Relaxed structures: Fm-3m Li2S(110) on Immm LiC(101)

2 cells of Li2S(110) on 3 of LiC(101), with [1-10] along [11-1]; the film is strained by +4.1% and −1.8% in the plane and −0.3% along its normal. The learned potential PET-MAD placed the film on the substrate, for up to three pairs of terminations. DFT then relaxed up to 6 Å on each side of the interface, with the rest of the substrate held and the rest of the film rigid, and the same atoms of each slab alone.

The interface (42 C, 78 Li and 18 S atoms), relaxed in r2SCAN+rVV10:
138
Lattice="4.012 0 0 0.6334 11.552 0 0 0 50.4" pbc="T T F"
Li 0.476 2.652 6.66
Li 3.362 6.503 6.66
Li 2.236 10.354 6.66
C 1.773 0.903 7.184
C 2.524 1.899 7.182
C 0.647 4.753 7.184
C 1.398 5.75 7.182
C 3.532 8.604 7.184
C 4.284 9.601 7.182
Li 3.847 0.128 7.896
Li 2.721 3.979 7.896
Li 1.595 7.83 7.896
Li 2.004 1.503 9.445
Li 0.877 5.354 9.445
Li 3.763 9.205 9.445
C 0.087 0.717 10.169
C 2.222 3.572 10.17
C 2.973 4.568 10.169
C 1.096 7.423 10.17
C 1.846 8.419 10.169
C 3.982 11.273 10.17
Li 0.311 2.777 10.879
Li 3.196 6.628 10.879
Li 2.07 10.478 10.879
Li 3.601 0.308 12.42
Li 2.475 4.159 12.42
Li 1.349 8.009 12.42
C 3.822 2.367 13.131
C 0.561 3.369 13.131
C 2.696 6.217 13.131
C 3.447 7.219 13.131
C 1.57 10.068 13.131
C 2.321 11.07 13.131
Li 1.908 1.577 13.842
Li 0.782 5.427 13.842
Li 3.668 9.278 13.842
Li 4.074 2.96 15.393
Li 2.948 6.811 15.393
Li 1.822 10.662 15.393
C 1.409 1.168 16.104
C 2.16 2.17 16.104
C 0.283 5.019 16.104
C 1.034 6.021 16.104
C 3.169 8.87 16.104
C 3.92 9.872 16.104
Li 3.507 0.378 16.815
Li 2.381 4.229 16.815
Li 1.255 8.08 16.815
Li 1.661 1.762 18.366
Li 0.534 5.613 18.366
Li 3.42 9.463 18.366
C 3.759 0.972 19.076
C 1.882 3.821 19.076
C 2.633 4.823 19.076
C 0.756 7.672 19.076
C 1.506 8.673 19.076
C 3.641 11.522 19.076
Li 3.98 3.031 19.787
Li 2.854 6.881 19.787
Li 1.727 10.732 19.787
Li 3.237 0.578 21.337
Li 2.146 4.395 21.349
Li 1.002 8.262 21.323
C 3.109 7.447 22.012
C 1.21 10.351 21.985
C 3.492 2.605 22.105
C 0.249 3.588 22.066
C 2.358 6.449 22.056
C 1.931 11.368 22.068
Li 3.277 9.543 22.646
Li 1.591 1.859 22.8
Li 0.449 5.64 22.765
Li 2.592 6.946 24.303
Li 1.421 10.979 24.302
Li 3.626 2.985 24.416
C 2.761 9.079 24.834
C 3.535 10.059 24.802
C 3.968 5.153 24.983
C 1.591 2.074 25.114
C 0.631 6.204 25.072
Li 0.809 8.345 25.229
Li 2.03 4.419 25.716
C 0.808 1.446 25.871
Li 2.852 0.329 26.056
Li 0.549 5.945 27.665
Li 0.538 3.194 27.926
Li 0.594 0.44 27.982
S 2.545 4.592 28.003
S 3.159 10.613 28.114
Li 1.106 9.352 28.206
S 0.869 7.596 29.811
Li 2.756 6.116 29.856
Li 2.527 0.427 30.026
S 0.543 1.843 29.97
Li 2.57 3.262 29.974
Li 3.001 9.052 29.979
Li 0.631 3.295 31.944
S 2.705 4.741 31.937
Li 0.756 6.176 31.895
Li 0.978 9.035 31.929
Li 0.467 0.378 31.954
S 3.039 10.476 31.967
Li 2.491 0.382 33.935
S 0.55 1.83 33.935
Li 2.621 3.277 33.934
Li 2.808 6.158 33.935
S 0.867 7.606 33.935
Li 2.938 9.053 33.934
Li 0.456 0.389 35.928
Li 0.644 3.27 35.929
S 2.715 4.718 35.929
Li 0.773 6.165 35.928
Li 0.96 9.046 35.929
S 3.031 10.494 35.929
Li 2.491 0.382 37.924
S 0.55 1.83 37.923
Li 2.621 3.277 37.923
Li 2.808 6.158 37.924
S 0.867 7.606 37.923
Li 2.938 9.053 37.923
Li 0.454 0.386 39.907
Li 0.648 3.273 39.909
S 2.716 4.717 39.886
Li 0.771 6.162 39.907
Li 0.965 9.05 39.909
S 3.032 10.493 39.886
Li 2.482 0.366 41.883
S 0.551 1.83 41.937
Li 2.631 3.291 41.883
Li 2.798 6.142 41.883
S 0.868 7.606 41.937
Li 2.947 9.067 41.883
Li 0.419 0.218 43.777
Li 0.684 3.439 43.78
S 2.717 4.717 43.836
Li 0.735 5.994 43.777
Li 1.001 9.215 43.78
S 3.034 10.493 43.836

The strained slab of Fm-3m Li2S(110) alone (36 Li and 18 S atoms), relaxed in r2SCAN+rVV10:
54
Lattice="4.012 0 0 0.6334 11.552 0 0 0 30.24" pbc="T T F"
S 2.719 4.7 7.217
S 3.04 10.481 7.215
Li 0.421 0.208 7.273
Li 0.689 3.421 7.275
Li 0.734 5.979 7.272
Li 1.01 9.202 7.272
S 0.554 1.815 9.115
S 0.871 7.59 9.11
Li 2.485 0.352 9.167
Li 2.636 3.275 9.168
Li 2.8 6.131 9.164
Li 2.954 9.05 9.165
Li 0.458 0.371 11.141
Li 0.649 3.255 11.138
Li 0.772 6.145 11.142
Li 0.968 9.033 11.139
S 2.719 4.702 11.162
S 3.035 10.477 11.163
Li 2.494 0.366 13.125
S 0.553 1.813 13.124
Li 2.624 3.261 13.124
Li 2.811 6.142 13.125
S 0.87 7.589 13.124
Li 2.94 9.037 13.124
Li 0.459 0.373 15.118
Li 0.647 3.254 15.119
S 2.717 4.701 15.119
Li 0.776 6.149 15.118
Li 0.963 9.03 15.119
S 3.034 10.477 15.119
Li 2.494 0.366 17.113
S 0.553 1.813 17.113
Li 2.624 3.261 17.112
Li 2.811 6.142 17.113
S 0.87 7.589 17.113
Li 2.94 9.037 17.112
Li 0.457 0.37 19.097
Li 0.651 3.257 19.098
S 2.718 4.701 19.075
Li 0.773 6.146 19.097
Li 0.968 9.033 19.098
S 3.035 10.477 19.075
Li 2.484 0.35 21.072
S 0.554 1.814 21.127
Li 2.634 3.275 21.073
Li 2.801 6.126 21.072
S 0.871 7.59 21.127
Li 2.95 9.051 21.073
Li 0.421 0.202 22.966
Li 0.687 3.423 22.97
S 2.72 4.701 23.025
Li 0.738 5.978 22.966
Li 1.004 9.199 22.97
S 3.037 10.477 23.025
